Relaxed point defects in AlSbO4 (P-421m)

Each is one defect in a periodic cell, named by the atoms that it adds and removes. Nearby atoms may have rearranged, and its site needn't be the most stable one. Unless it was free, the lattice is the bulk crystal's, which may come from another functional.

One O vacancy (Al16O63Sb16, charge +2), loosely relaxed in r2SCAN:
95
Lattice="0 9.0767 -5.9565 9.0767 0 -5.9565 -9.0767 0 -5.9565" pbc="T T T"
O -0.879 7.655 -15.658
Sb -2.308 9.035 -15.687
O -1.411 5.389 -14.118
Sb 0.003 6.793 -14.081
O -3.116 8.228 -14.09
O 1.402 8.217 -14.136
Al 2.401 4.668 -12.804
O -0.841 3.196 -12.559
Al -2.269 4.55 -12.61
O 0.931 5.84 -12.61
O -3.61 5.914 -12.596
O -5.429 7.734 -12.597
O -0.882 7.708 -12.619
O 3.61 7.674 -12.614
Al 6.773 9.04 -12.63
Al -6.794 9.074 -12.611
Al 2.261 9.072 -12.621
O -1.441 0.826 -11.221
Al -0.206 2.061 -11.219
O -3.16 3.613 -11.216
O 3.075 5.342 -11.23
O -5.892 5.452 -11.218
O -1.348 5.451 -11.215
Al -4.519 6.825 -11.2
Al -0.001 6.808 -11.216
Al 4.561 6.829 -11.211
O 5.875 8.141 -11.203
O -7.729 8.183 -11.216
O -3.149 8.193 -11.209
O 1.363 8.15 -11.213
Sb 2.278 -0.001 -9.763
O 0.887 1.474 -9.769
O -0.791 3.155 -9.77
Sb -6.808 4.536 -9.789
Sb -2.268 4.545 -9.763
Sb 6.804 4.529 -9.752
Sb 2.262 9.071 -9.752
O -3.689 1.388 -9.701
O -5.402 3.125 -9.712
O 3.623 3.139 -9.72
O -8.219 5.942 -9.712
O 0.873 5.889 -9.72
O 5.345 5.913 -9.695
O -3.655 5.967 -9.713
O 3.647 7.612 -9.694
O -5.377 7.69 -9.713
O -0.838 7.662 -9.702
Sb 2.391 4.658 -9.581
O -5.903 5.441 -8.259
O -5.956 0.857 -8.162
O -1.402 0.866 -8.195
O 3.123 0.857 -8.171
O -7.641 3.703 -8.172
O -3.128 3.67 -8.179
O 1.428 3.695 -8.17
O 5.948 3.666 -8.157
O -1.411 5.391 -8.171
O -3.112 8.232 -8.173
O 1.399 8.215 -8.157
Sb 4.543 2.249 -8.102
Sb -4.551 2.27 -8.124
Sb 0.004 2.271 -8.137
O 3.171 5.439 -8.05
Sb -4.505 6.84 -8.138
Sb -0.018 6.81 -8.103
Sb 4.578 6.844 -8.084
Al -2.244 0.023 -6.652
O -3.636 1.385 -6.663
O 0.912 1.368 -6.678
O -5.506 3.198 -6.652
O -0.899 3.18 -6.678
O 3.63 3.17 -6.657
Al -2.273 4.528 -6.664
O -3.672 5.877 -6.657
O 0.902 5.897 -6.657
O 5.439 1.338 -6.649
O -8.149 1.426 -6.603
Al 2.27 4.537 -6.62
O -0.928 7.707 -6.65
O -5.893 0.919 -5.259
O -1.342 0.925 -5.262
O 3.175 0.888 -5.257
Al -4.536 2.266 -5.26
Al 0.006 2.273 -5.26
O -3.193 3.629 -5.257
O 1.357 3.623 -5.27
O -1.379 5.442 -5.257
Al 4.536 2.253 -5.249
Al -0.014 6.803 -5.25
Sb -2.243 0.024 -3.799
O -3.683 1.429 -3.745
O 0.869 1.419 -3.74
O -0.848 3.137 -3.74
O -1.394 0.874 -2.194
Sb 0.021 2.289 -2.158

One O vacancy (Al16O63Sb16, charge +1, atomic moments summing to 0.7 μB), loosely relaxed in r2SCAN:
95
Lattice="0 9.0767 -5.9565 9.0767 0 -5.9565 -9.0767 0 -5.9565" pbc="T T T"
O -0.878 7.651 -15.653
Sb -2.328 9.015 -15.68
O -1.397 5.385 -14.111
Sb 0.006 6.793 -14.074
O -3.147 8.197 -14.089
O 1.404 8.216 -14.132
Al 2.426 4.694 -12.763
Al -2.269 4.55 -12.609
O -3.635 5.893 -12.614
O 0.937 5.856 -12.599
O -5.451 7.709 -12.614
O -0.887 7.707 -12.614
O 3.624 7.7 -12.631
Al 6.778 9.045 -12.625
Al -6.794 9.075 -12.609
O -0.841 3.195 -12.547
O -1.441 0.826 -11.204
Al -0.198 2.069 -11.201
O -3.157 3.615 -11.21
O -5.894 5.449 -11.232
O 3.162 5.429 -11.249
O -1.355 5.457 -11.215
Al -4.523 6.821 -11.215
Al 0.002 6.82 -11.199
Al 4.54 6.808 -11.216
O 5.871 8.137 -11.214
O -7.728 8.186 -11.21
O -3.158 8.185 -11.211
O 1.364 8.168 -11.213
Sb 2.279 0.004 -9.758
O 0.875 1.456 -9.75
O -0.81 3.142 -9.751
Sb -6.806 4.538 -9.796
Sb -2.264 4.546 -9.758
O -3.692 1.39 -9.696
O -5.397 3.131 -9.708
O 3.705 3.121 -9.703
Sb 2.25 4.516 -9.739
Sb 6.809 4.534 -9.749
O -8.213 5.947 -9.709
O 5.387 5.936 -9.702
O -3.656 5.965 -9.719
O 0.854 5.971 -9.704
O -5.379 7.688 -9.719
O -0.854 7.683 -9.697
O 3.669 7.655 -9.702
O -5.901 5.444 -8.258
O -5.96 0.871 -8.154
O -1.416 0.851 -8.188
O 3.123 0.862 -8.168
O -7.631 3.713 -8.16
O -3.13 3.672 -8.175
O 5.976 3.662 -8.151
O -1.405 5.39 -8.168
O 3.113 5.381 -8.183
O -3.109 8.235 -8.172
O 1.395 8.243 -8.151
Sb -4.551 2.274 -8.116
Sb -0.003 2.264 -8.115
Sb 4.548 2.263 -8.107
O 1.395 3.663 -8.113
Sb -4.501 6.845 -8.142
Sb -0.003 6.814 -8.108
Sb 4.517 6.785 -8.114
Al -2.263 0.004 -6.655
Al 2.266 0.002 -6.662
O 0.9 1.348 -6.661
O 5.443 1.344 -6.651
O -3.638 1.381 -6.657
O -0.92 3.167 -6.662
O 3.643 3.177 -6.653
Al -2.266 4.533 -6.662
Al 2.269 4.536 -6.667
O -3.644 5.892 -6.674
O 0.91 5.91 -6.653
O -0.923 7.71 -6.652
O -8.149 1.426 -6.591
O -5.491 3.204 -6.641
O -5.887 0.912 -5.258
O -1.347 0.919 -5.265
O 3.175 0.901 -5.255
Al 0.003 2.271 -5.253
O -3.176 3.631 -5.257
O 1.357 3.623 -5.272
O -1.366 5.441 -5.255
Al -0.009 6.805 -5.251
Al -4.524 2.27 -5.242
Al 4.538 2.258 -5.25
Sb -2.243 0.024 -3.797
Sb 2.267 0 -3.793
O -3.661 1.412 -3.74
O 0.872 1.426 -3.733
O -0.842 3.139 -3.734
O -1.387 0.881 -2.186
Sb 0.028 2.296 -2.145

One Al vacancy (Al15O64Sb16, charge -3), loosely relaxed in r2SCAN:
95
Lattice="0 9.0767 -5.9565 9.0767 0 -5.9565 -9.0767 0 -5.9565" pbc="T T T"
O -0.837 7.669 -15.663
O -1.468 5.483 -14.146
Sb -0.004 6.817 -14.074
O -3.128 8.218 -14.143
O 1.44 8.175 -14.104
O -1.021 3.299 -12.758
Al -2.28 4.55 -12.626
Al 2.273 4.542 -12.6
O -3.642 5.911 -12.616
O 0.901 5.919 -12.619
O -5.435 7.705 -12.616
O -0.909 7.725 -12.607
O 3.631 7.715 -12.621
Al -6.797 9.067 -12.627
Al 6.803 9.073 -12.6
O -1.429 0.841 -11.251
O -3.219 3.665 -11.212
O 1.429 3.698 -11.249
O -5.906 5.44 -11.204
O -1.396 5.489 -11.211
O 3.216 5.485 -11.208
Al -4.539 6.808 -11.205
Al -0.009 6.796 -11.208
Al 4.538 6.808 -11.209
O -7.68 8.126 -11.212
O 5.861 8.129 -11.207
O -3.171 8.174 -11.205
O 1.361 8.167 -11.214
Sb -2.245 0.025 -9.789
Sb 2.237 0.032 -9.756
Sb -2.237 4.507 -9.756
Sb 2.247 4.516 -9.787
O -3.678 1.431 -9.706
O -5.413 3.12 -9.704
O 3.678 3.107 -9.706
Sb -6.821 4.525 -9.741
Sb 6.826 4.52 -9.748
O -8.227 5.932 -9.703
O -3.674 5.943 -9.707
O 0.838 5.948 -9.706
O 5.404 5.94 -9.714
O -5.403 7.673 -9.707
O -0.85 7.684 -9.704
O 3.671 7.675 -9.714
O 0.903 1.366 -9.593
O -0.906 3.171 -9.593
O -5.866 0.805 -8.189
Sb -0.001 2.27 -8.162
O -7.651 3.693 -8.155
O 1.422 3.694 -8.15
O 5.866 3.734 -8.188
O -5.944 5.402 -8.166
O 3.128 5.398 -8.185
O 1.465 8.135 -8.189
O -3.133 8.214 -8.166
O -1.424 0.845 -8.15
O 3.171 0.83 -8.148
Sb -4.529 2.266 -8.118
Sb 4.529 2.273 -8.118
O -3.172 3.711 -8.148
O -1.44 5.441 -8.148
Sb -4.539 6.807 -8.125
Sb 0.004 6.799 -8.118
Sb 4.538 6.808 -8.141
O -8.053 1.244 -6.801
Al -2.268 0.001 -6.671
Al 2.263 0.006 -6.663
O -3.621 1.36 -6.651
O 5.426 1.368 -6.662
O -5.426 3.17 -6.661
O 3.621 3.179 -6.651
Al -2.264 4.533 -6.663
Al 2.268 4.537 -6.67
O -3.631 5.901 -6.664
O 0.91 5.891 -6.651
O -0.9 7.696 -6.662
O 0.904 1.366 -6.648
O -0.905 3.174 -6.648
O -5.858 0.874 -5.255
O -1.363 0.907 -5.258
O 3.178 0.909 -5.257
Al -4.55 2.26 -5.252
Al 4.55 2.278 -5.252
O -3.178 3.63 -5.257
O 1.363 3.632 -5.258
O -1.361 5.448 -5.257
Al 0.009 6.82 -5.251
Al 0 2.269 -5.236
Sb -2.256 0.013 -3.785
Sb 2.25 0.019 -3.791
O -3.664 1.419 -3.747
O 0.851 1.417 -3.728
O -0.852 3.122 -3.729
O -1.426 0.846 -2.199
Sb -0.001 2.27 -1.995

One Al vacancy (Al15O64Sb16, charge -2, atomic moments summing to 0.8 μB), loosely relaxed in r2SCAN:
95
Lattice="0 9.0767 -5.9565 9.0767 0 -5.9565 -9.0767 0 -5.9565" pbc="T T T"
O -0.841 7.673 -15.667
O -1.45 5.46 -14.137
Sb -0.001 6.819 -14.073
O -3.13 8.217 -14.139
O 1.439 8.175 -14.105
O -1.007 3.28 -12.721
Al -2.294 4.563 -12.621
Al 2.287 4.556 -12.615
O -3.643 5.912 -12.616
O 0.905 5.914 -12.613
O -5.434 7.703 -12.616
O -0.909 7.723 -12.61
O 3.632 7.714 -12.618
Al -6.783 9.053 -12.621
Al 6.789 9.059 -12.614
O -1.417 0.853 -11.266
O 1.415 3.684 -11.267
O -3.213 3.661 -11.216
O -5.906 5.44 -11.206
O -1.391 5.483 -11.216
O 3.208 5.477 -11.206
Al -4.539 6.807 -11.204
Al -0.009 6.803 -11.208
Al 4.538 6.808 -11.21
O -7.685 8.133 -11.216
O 5.869 8.138 -11.206
O -3.171 8.174 -11.206
O 1.36 8.169 -11.212
Sb -2.252 0.017 -9.776
Sb 2.239 0.03 -9.753
Sb -2.239 4.509 -9.753
Sb 2.253 4.522 -9.776
Sb 6.823 4.523 -9.75
O -3.673 1.429 -9.711
O -5.413 3.118 -9.701
O 3.673 3.11 -9.711
Sb -6.819 4.527 -9.747
O -8.228 5.933 -9.701
O -3.674 5.942 -9.707
O 0.84 5.942 -9.711
O 5.404 5.941 -9.712
O -5.404 7.673 -9.707
O -0.848 7.684 -9.701
O 3.672 7.674 -9.712
O 0.901 1.368 -9.604
O -0.902 3.171 -9.605
O -5.886 0.82 -8.18
O -1.424 0.845 -8.156
Sb -0.001 2.27 -8.164
O 1.423 3.694 -8.156
O 5.886 3.719 -8.18
O -5.946 5.4 -8.171
O 3.129 5.399 -8.182
O -3.131 8.215 -8.171
O 1.45 8.156 -8.18
O 3.17 0.83 -8.148
Sb -4.527 2.269 -8.117
Sb 4.527 2.271 -8.117
O -7.659 3.688 -8.149
O -3.172 3.71 -8.149
O -1.44 5.441 -8.149
Sb -4.539 6.807 -8.126
Sb 0.002 6.798 -8.117
Sb 4.538 6.808 -8.138
O -8.068 1.262 -6.763
Al -2.268 0.002 -6.669
Al 2.262 0.007 -6.663
O -3.623 1.36 -6.653
O 0.904 1.365 -6.653
O 5.431 1.365 -6.657
O -5.431 3.174 -6.657
O -0.905 3.174 -6.653
O 3.623 3.179 -6.653
Al -2.263 4.532 -6.663
Al 2.267 4.537 -6.669
O -3.633 5.902 -6.662
O 0.909 5.893 -6.653
O -0.905 7.701 -6.657
O -5.863 0.878 -5.259
O -1.361 0.908 -5.257
O 3.177 0.91 -5.256
Al -4.543 2.26 -5.252
Al 4.543 2.279 -5.252
O -3.177 3.629 -5.256
O 1.361 3.63 -5.257
O -1.36 5.446 -5.256
Al 0.009 6.813 -5.252
Al 0 2.269 -5.245
Sb -2.258 0.012 -3.791
Sb 2.254 0.015 -3.793
O -3.664 1.42 -3.744
O 0.853 1.416 -3.726
O -0.853 3.123 -3.726
O -1.419 0.851 -2.192
Sb 0 2.269 -2.035

One Sb vacancy (Al16O64Sb15, charge -5), loosely relaxed in r2SCAN:
95
Lattice="0 9.0767 -5.9565 9.0767 0 -5.9565 -9.0767 0 -5.9565" pbc="T T T"
O -0.817 7.676 -15.668
O -1.423 5.426 -14.118
Sb 0.008 6.833 -14.074
O 1.478 8.136 -14.125
O -3.158 8.186 -14.121
O -0.916 3.185 -12.631
Al -2.277 4.547 -12.612
Al 2.273 4.541 -12.595
O -3.633 5.903 -12.603
O 0.903 5.887 -12.621
O -5.441 7.71 -12.602
O -0.892 7.704 -12.598
O 3.645 7.701 -12.601
Al -6.797 9.066 -12.612
Al 6.806 9.073 -12.595
O -1.36 0.906 -11.256
O 1.364 3.63 -11.256
O -3.229 3.666 -11.238
O -5.902 5.441 -11.219
O 3.149 5.415 -11.158
O -1.396 5.499 -11.238
Al -4.537 6.806 -11.2
Al 0.001 6.795 -11.205
Al 4.54 6.806 -11.185
O -7.678 8.114 -11.237
O 1.42 8.063 -11.174
O -3.172 8.171 -11.219
O 5.931 8.198 -11.158
Al 0.002 2.268 -11.095
Sb 2.199 0.071 -9.753
O 0.895 1.377 -9.811
O -0.89 3.161 -9.812
Sb -6.82 4.525 -9.772
Sb -2.196 4.466 -9.755
Sb 6.823 4.523 -9.765
Sb -2.183 0.084 -9.695
O -3.668 1.451 -9.712
O -5.423 3.112 -9.701
O 3.67 3.085 -9.712
Sb 2.185 4.452 -9.694
O -8.232 5.922 -9.701
O -3.668 5.937 -9.71
O 0.819 5.937 -9.712
O 5.403 5.942 -9.7
O -5.407 7.677 -9.71
O -0.842 7.692 -9.701
O 3.677 7.67 -9.7
O -5.918 0.844 -8.161
O 3.211 0.791 -8.169
O -7.658 3.687 -8.162
O -3.208 3.745 -8.17
O 5.92 3.693 -8.161
O -5.95 5.393 -8.169
O 3.161 5.427 -8.165
O -1.477 5.478 -8.17
O -3.124 8.22 -8.168
O 1.425 8.187 -8.161
O -1.443 0.824 -8.146
Sb -4.511 2.274 -8.118
Sb 4.513 2.261 -8.117
O 1.445 3.713 -8.146
Sb -4.538 6.807 -8.13
Sb -0.004 6.78 -8.118
Sb 4.539 6.807 -8.118
Al 2.239 0.032 -6.657
Al -2.216 0.052 -6.712
O -8.159 1.352 -6.674
O 5.46 1.367 -6.664
O -5.457 3.17 -6.665
Al -2.236 4.506 -6.657
Al 2.218 4.486 -6.713
O -0.9 7.726 -6.665
O -3.641 1.375 -6.642
O 3.643 3.162 -6.641
O -3.643 5.911 -6.645
O 0.895 5.91 -6.641
O 1.03 1.238 -6.522
O -1.029 3.299 -6.523
Al 0.001 2.269 -5.638
O -5.845 0.87 -5.281
O -1.369 0.898 -5.268
O 1.371 3.637 -5.268
O 3.282 0.849 -5.217
Al -4.549 2.267 -5.248
Al 4.551 2.269 -5.248
O -3.281 3.687 -5.217
O -1.417 5.549 -5.217
Al 0.002 6.818 -5.248
Sb -2.256 0.012 -3.815
Sb 2.257 0.011 -3.807
O -3.653 1.425 -3.744
O 0.873 1.397 -3.712
O -0.869 3.138 -3.714
O -1.417 0.85 -2.205
Sb 0.001 2.268 -2.163

One Sb vacancy (Al16O64Sb15, charge -4, atomic moments summing to 0.8 μB), loosely relaxed in r2SCAN:
95
Lattice="0 9.0767 -5.9565 9.0767 0 -5.9565 -9.0767 0 -5.9565" pbc="T T T"
O -0.823 7.665 -15.672
O -1.413 5.418 -14.123
Sb 0.009 6.836 -14.074
O -3.161 8.183 -14.128
O 1.47 8.157 -14.121
O -0.916 3.186 -12.631
Al -2.277 4.548 -12.613
Al 2.275 4.542 -12.592
O -3.634 5.9 -12.609
O 0.907 5.897 -12.62
O -5.444 7.71 -12.609
O -0.897 7.706 -12.601
O 3.645 7.703 -12.605
Al -6.796 9.068 -12.613
Al 6.806 9.073 -12.593
O -1.36 0.906 -11.255
O 1.363 3.63 -11.254
O -3.227 3.664 -11.242
O -5.905 5.438 -11.22
O 3.151 5.418 -11.16
O -1.394 5.497 -11.241
Al -4.538 6.806 -11.206
Al -0.009 6.794 -11.211
Al 4.54 6.807 -11.191
O -7.68 8.116 -11.242
O 1.391 8.125 -11.199
O -3.171 8.172 -11.223
O 5.928 8.196 -11.16
Al 0.001 2.267 -11.088
Sb 2.198 0.071 -9.763
O 0.894 1.38 -9.801
O -0.888 3.161 -9.801
Sb -6.814 4.53 -9.767
Sb -2.195 4.465 -9.763
Sb 6.819 4.535 -9.758
Sb -2.184 0.082 -9.696
O -3.678 1.444 -9.716
O -5.418 3.117 -9.703
O 3.687 3.101 -9.719
Sb 2.187 4.453 -9.694
O -8.227 5.926 -9.702
O -3.662 5.937 -9.71
O 5.402 5.938 -9.71
O 0.836 5.955 -9.719
O -5.407 7.682 -9.709
O -0.85 7.684 -9.703
O 3.671 7.669 -9.711
O 3.177 0.82 -8.158
O -5.926 0.854 -8.166
O -7.66 3.685 -8.165
O -3.187 3.737 -8.165
O 5.934 3.687 -8.168
O -5.95 5.394 -8.166
O -1.447 5.446 -8.159
O 3.16 5.426 -8.169
O -3.127 8.218 -8.164
O 1.419 8.202 -8.168
O -1.445 0.822 -8.145
Sb -4.507 2.277 -8.118
Sb 4.517 2.268 -8.123
O 1.441 3.707 -8.137
Sb -4.54 6.804 -8.135
Sb 0.001 6.784 -8.123
Sb 4.538 6.805 -8.121
Al -2.222 0.045 -6.714
Al 2.267 0.016 -6.67
O -8.158 1.352 -6.674
O 5.454 1.366 -6.669
O -5.447 3.174 -6.665
Al -2.25 4.534 -6.672
Al 2.23 4.497 -6.712
O -0.902 7.721 -6.669
O -3.639 1.37 -6.645
O 3.64 3.164 -6.645
O -3.64 5.912 -6.649
O 0.897 5.908 -6.646
O 0.964 1.227 -6.489
O -1.036 3.232 -6.49
Al -0.004 2.262 -5.445
O -5.846 0.873 -5.284
O -1.365 0.9 -5.254
Al -4.55 2.258 -5.254
Al 4.555 2.276 -5.253
O 1.367 3.632 -5.266
Al 0.009 6.822 -5.253
O 3.25 0.87 -5.235
O -3.219 3.658 -5.243
O -1.396 5.516 -5.235
Sb -2.267 0 -3.81
Sb 2.269 0.01 -3.801
O -3.66 1.416 -3.746
O 0.866 1.408 -3.735
O -0.859 3.133 -3.736
O -1.416 0.851 -2.211
Sb 0 2.267 -2.151

One interstitial O atom (Al16O65Sb16, charge -2), loosely relaxed in r2SCAN:
97
Lattice="0 9.0767 -5.9565 9.0767 0 -5.9565 -9.0767 0 -5.9565" pbc="T T T"
O -0.85 7.704 -15.705
O 0.015 4.62 -14.914
Sb 0.017 6.692 -14.156
O -3.129 8.27 -14.142
O 1.4 8.283 -14.131
O -1.773 5.75 -14.035
O -0.834 7.735 -12.684
Al -2.235 9.06 -12.659
O -0.909 3.29 -12.628
Al -2.325 4.632 -12.617
Al 2.35 4.553 -12.616
O -3.738 5.915 -12.567
O 0.941 5.894 -12.624
O -5.454 7.771 -12.649
O 3.647 7.768 -12.627
Al 0.006 2.323 -11.264
Al 0.022 6.861 -11.269
O -7.739 8.347 -11.308
O -1.351 0.963 -11.239
O -3.161 3.681 -11.219
O 1.403 3.662 -11.221
O -5.918 5.441 -11.195
O -1.375 5.521 -11.222
O 3.192 5.502 -11.219
Al -4.596 6.846 -11.219
Al 4.565 6.846 -11.215
O -3.161 8.2 -11.23
O 1.381 8.22 -11.238
O 5.917 8.222 -11.247
Sb -2.251 0.037 -9.78
Sb 2.259 0.038 -9.775
Sb -2.265 4.601 -9.76
Sb 2.293 4.583 -9.761
O -7.895 6.382 -9.842
O -3.663 1.455 -9.724
O 0.867 1.473 -9.735
O -5.372 3.208 -9.741
O -0.846 3.194 -9.738
O 3.707 3.185 -9.713
Sb -6.957 4.596 -9.723
Sb 6.985 4.6 -9.722
O -3.679 5.999 -9.715
O 0.875 5.99 -9.74
O 5.399 5.978 -9.742
O -5.382 7.736 -9.733
O -0.839 7.711 -9.739
O 3.692 7.729 -9.723
O -5.922 0.916 -8.185
O -1.394 0.901 -8.205
O 3.15 0.915 -8.195
Sb 0.004 2.316 -8.154
O -3.104 3.74 -8.18
O 1.413 3.732 -8.179
O 5.979 3.726 -8.171
O 3.133 5.445 -8.18
O -5.952 5.457 -8.169
O -1.384 5.456 -8.179
Sb 0.026 6.869 -8.158
O -3.12 8.268 -8.196
O 1.422 8.286 -8.205
Sb -4.537 2.35 -8.142
Sb 4.569 2.324 -8.138
O -7.29 3.438 -8.084
Sb 4.567 6.837 -8.141
Sb -4.541 6.859 -8.139
Al 2.269 0.041 -6.702
Al -6.807 0.127 -6.699
Al 6.836 0.064 -6.704
O -8.213 1.449 -6.724
O -3.597 1.416 -6.692
O 0.924 1.415 -6.698
O 5.461 1.415 -6.669
O -0.915 3.205 -6.696
O 3.644 3.225 -6.68
Al -2.254 4.6 -6.651
Al 2.284 4.585 -6.652
O -3.616 5.958 -6.68
O 0.945 5.983 -6.696
O -0.893 7.77 -6.7
O -5.315 3.269 -6.612
O -1.311 0.846 -5.348
O -5.884 0.984 -5.268
O 3.191 0.961 -5.291
Al -4.455 2.339 -5.26
Al -0.024 2.256 -5.302
Al 4.541 2.337 -5.259
O 1.315 3.668 -5.29
O -1.287 5.519 -5.293
Al 0.058 6.934 -5.302
O -3.126 3.742 -5.234
O -1.129 2.826 -3.877
Sb -2.233 0.066 -3.822
Sb 2.281 0.07 -3.826
O -3.662 1.45 -3.775
O 0.878 1.477 -3.791
O -1.372 0.901 -2.221
Sb 0.013 2.482 -2.239

One interstitial O atom (Al16O65Sb16, charge -1, atomic moments summing to 0.9 μB), loosely relaxed in r2SCAN:
97
Lattice="0 9.0767 -5.9565 9.0767 0 -5.9565 -9.0767 0 -5.9565" pbc="T T T"
O -0.837 7.686 -15.704
O -0.424 4.817 -14.726
Sb 0.012 6.769 -14.127
O -3.12 8.27 -14.143
O 1.41 8.279 -14.144
O -1.874 5.874 -13.911
O -0.814 7.79 -12.65
O -0.914 3.25 -12.628
Al -2.32 4.608 -12.594
Al 2.312 4.569 -12.642
O -3.744 5.913 -12.574
O 0.939 5.922 -12.632
O -5.441 7.788 -12.649
O 3.654 7.764 -12.635
Al 0.014 2.321 -11.257
O -5.866 5.471 -11.253
Al 0.031 6.867 -11.253
O -7.718 8.293 -11.284
O -1.338 0.947 -11.24
O -3.162 3.674 -11.209
O 1.391 3.669 -11.24
O -1.362 5.512 -11.22
O 3.194 5.492 -11.243
Al 4.559 6.845 -11.228
Al -4.559 6.88 -11.224
O -3.156 8.202 -11.236
O 1.399 8.215 -11.236
O 5.923 8.214 -11.244
Sb -2.242 0.032 -9.782
Sb 2.272 0.039 -9.778
Sb -6.774 4.612 -9.78
Sb -2.251 4.598 -9.759
Sb 2.293 4.584 -9.782
O -7.938 6.227 -9.803
O -3.651 1.448 -9.728
O 0.876 1.469 -9.739
O -5.354 3.185 -9.736
O -0.841 3.184 -9.735
O 3.709 3.182 -9.723
Sb 6.899 4.598 -9.748
O -3.667 5.999 -9.719
O 0.879 5.992 -9.738
O 5.39 5.974 -9.747
O -5.38 7.723 -9.73
O -0.833 7.712 -9.733
O 3.701 7.721 -9.728
O -5.92 0.92 -8.193
O -1.386 0.899 -8.205
O 3.157 0.909 -8.196
Sb 0.018 2.312 -8.153
O -7.512 3.627 -8.197
O -3.1 3.731 -8.179
O 1.427 3.726 -8.192
O 5.991 3.729 -8.175
O -5.899 5.435 -8.173
O -1.38 5.45 -8.181
O 3.137 5.445 -8.199
Sb 0.03 6.865 -8.151
O -3.109 8.267 -8.198
O 1.433 8.276 -8.199
Sb -4.509 2.319 -8.14
Sb 4.572 2.317 -8.146
Sb 4.555 6.848 -8.138
Sb -4.517 6.861 -8.139
Al -2.229 0.008 -6.697
Al 2.282 0.039 -6.698
Al 6.839 0.045 -6.695
Al -6.797 0.099 -6.698
O -3.592 1.41 -6.682
O 0.942 1.418 -6.693
O 5.473 1.413 -6.679
O -8.175 1.451 -6.722
O -5.391 3.228 -6.663
O -0.891 3.208 -6.692
O 3.653 3.22 -6.685
Al -2.242 4.592 -6.663
Al 2.288 4.584 -6.684
O -3.603 5.957 -6.68
O 0.947 5.96 -6.698
O -0.883 7.759 -6.689
O -1.316 0.877 -5.332
O -5.882 0.973 -5.272
O 3.204 0.956 -5.29
Al -4.486 2.33 -5.272
Al 0.007 2.266 -5.294
Al 4.558 2.313 -5.271
O -3.147 3.715 -5.262
O 1.345 3.696 -5.259
O -1.307 5.501 -5.296
Al 0.062 6.878 -5.293
O -1.031 2.894 -3.874
Sb -2.231 0.058 -3.83
Sb 2.294 0.06 -3.824
O -3.651 1.454 -3.779
O 0.892 1.455 -3.784
O -1.377 0.883 -2.222
Sb -0.02 2.384 -2.227

One interstitial Al atom (Al17O64Sb16, charge +3), loosely relaxed in r2SCAN:
97
Lattice="0 9.0767 -5.9565 9.0767 0 -5.9565 -9.0767 0 -5.9565" pbc="T T T"
Al 0.001 9.074 -17.338
O -0.752 7.815 -15.815
Sb -2.403 9.052 -15.657
O -1.436 5.473 -14.161
O 1.444 8.224 -14.152
Sb 0.018 6.837 -14.078
O -3.103 8.148 -14.089
O -0.891 3.238 -12.633
Al -2.272 4.58 -12.603
Al 2.293 4.57 -12.622
O -3.63 5.871 -12.59
O 0.906 5.905 -12.63
O -5.375 7.69 -12.598
O -0.881 7.745 -12.624
O 3.641 7.732 -12.619
Al -6.58 9.034 -12.647
Al 2.266 9.075 -12.594
O -1.477 0.928 -11.217
Al 0.015 2.597 -11.199
O -3.14 3.623 -11.191
O 1.416 3.674 -11.216
O -5.933 5.452 -11.191
O -1.341 5.46 -11.198
O 3.169 5.476 -11.207
Al -4.512 6.775 -11.19
Al 0.02 6.818 -11.212
Al 4.509 6.791 -11.204
O -7.596 8.146 -11.217
O -3.152 8.15 -11.196
O 1.377 8.158 -11.198
O 5.873 8.151 -11.215
O 0.755 1.26 -9.86
Sb 2.406 0.023 -9.701
O -3.721 1.403 -9.693
O -5.379 3.141 -9.69
O -0.83 3.173 -9.687
O 3.698 3.153 -9.71
Sb -6.802 4.5 -9.737
Sb 6.779 4.508 -9.735
Sb -2.271 4.575 -9.737
Sb 2.301 4.567 -9.735
O -8.243 5.902 -9.687
O -3.695 5.934 -9.69
O 0.871 5.943 -9.695
O 5.382 5.922 -9.709
O -5.353 7.672 -9.693
O -0.825 7.698 -9.672
O 3.701 7.677 -9.667
Sb -2.271 9.076 -9.742
Sb 2.274 9.075 -9.741
O -5.961 0.898 -8.151
O -1.441 0.852 -8.195
O 1.44 3.601 -8.205
O -3.102 3.675 -8.167
O -5.972 5.4 -8.167
O -3.113 8.177 -8.151
O 3.104 0.928 -8.132
Sb -0.016 2.239 -8.12
Sb -4.532 2.299 -8.097
Sb 4.527 2.323 -8.107
O -7.651 3.614 -8.134
O 5.964 3.683 -8.132
O 3.116 5.392 -8.132
O -1.424 5.462 -8.134
Sb -4.542 6.776 -8.097
Sb 0.035 6.811 -8.127
Sb 4.554 6.752 -8.108
O 1.45 8.215 -8.111
Al 6.582 0.041 -6.69
O -3.638 1.343 -6.662
O 0.883 1.33 -6.667
O -0.903 3.17 -6.673
Al -2.291 4.505 -6.665
O 0.895 5.835 -6.679
Al -2.263 0 -6.637
O 5.378 1.384 -6.641
O -5.428 3.199 -6.64
O 3.634 3.204 -6.634
Al 2.276 4.495 -6.647
O -3.646 5.877 -6.64
O -8.303 1.275 -6.531
O -0.769 7.797 -6.531
O -5.869 0.924 -5.259
Al -0.018 2.257 -5.254
O -1.412 5.4 -5.26
O -1.374 0.916 -5.241
O 3.155 0.924 -5.239
Al -4.506 2.283 -5.247
Al 4.515 2.3 -5.234
O -3.166 3.599 -5.25
O 1.344 3.615 -5.241
Al -0.009 6.474 -5.244
O -3.698 1.397 -3.71
O 0.828 1.377 -3.715
O -0.869 3.13 -3.738
O -1.447 0.859 -2.154
Sb -0.032 2.263 -2.169
